Computed properties of MgCuInS3 (Cm)

This crystal was modelled from MgCuInTe3 (Cm; itself a constructed crystal) by replacing Te by S.

Method
The geometry is from r2SCAN (our DFT code, 500 eV cutoff) under symmetry constraints. Single-point runs followed with G0W0@HSE06 (VASP). Values from PBEsol (our DFT code) follow a separate relaxation.

Computing times, on virtual CPUs of a shared Intel Xeon server
Method | k-points | One run
r2SCAN (our DFT code) | 10×10×7 | 5.1 min on 4 CPUs
PBEsol (our DFT code) | 10×10×7 | 3 min on 2 CPUs
HISS (our DFT code) | 4×4×3 | 4.4 min on 1 CPU
HSE06 (VASP) | 4×4×3 | not given
G0W0@HSE06 (VASP) | 3×3×3 | not given
evGW0@r2SCAN (VASP) | 3×3×3 | not given
One run is the wall time to compute the 6-atom cell from scratch, at fixed geometry with those k-points, plus any analysis of its bands, orbitals and charges, which differs between methods. Semilocal runs correct the energies, forces and stresses of HISS (our DFT code) and HSE06 (VASP) for a coarse k-mesh, and a single run's time leaves them out.

The G0W0@HSE06 gap is rough, as its basis and k-mesh aren't fully converged. The formation energy's elemental references include the S8 molecule.

Structure
The crystal is monoclinic (Cm). Its primitive cell in POSCAR format:
MgCuInS3
1.0
6.5533 -1.9849 0.0199
6.5533 1.9849 0.0199
-2.356 0 5.0018
Mg Cu In S
1 1 1 3
Direct
0.6592 0.6592 0.6734
0.001 0.001 0.0023
0.3359 0.3359 0.3616
0.8386 0.8386 0.085
0.5008 0.5008 0.7906
0.1575 0.1575 0.4144

Stability
At 0 K, r2SCAN finds no imaginary vibration at the zone centre.

Properties
Property | r2SCAN | G0W0@HSE06 | PBEsol
Band gap (eV) | 0.79 | 1.61 | 0.45
Formation energy (eV/atom) | −0.973 | n/a | −0.800
Volume per atom (Å³) | 21.72 | n/a | 21.35
Bulk modulus (GPa) | n/a | n/a | 68
Harmonic-mean electron mass (m_e) | 0.182 | n/a | 0.125
Shear modulus (GPa) | n/a | n/a | 22

In r2SCAN the gap is direct; the valence edge is mainly Cu d and S p. The self-consistent evGW0@r2SCAN in the program VASP gives a band gap of 1.36 eV. The hybrid HISS in our DFT code disagrees on the band gap, giving 2.30 eV.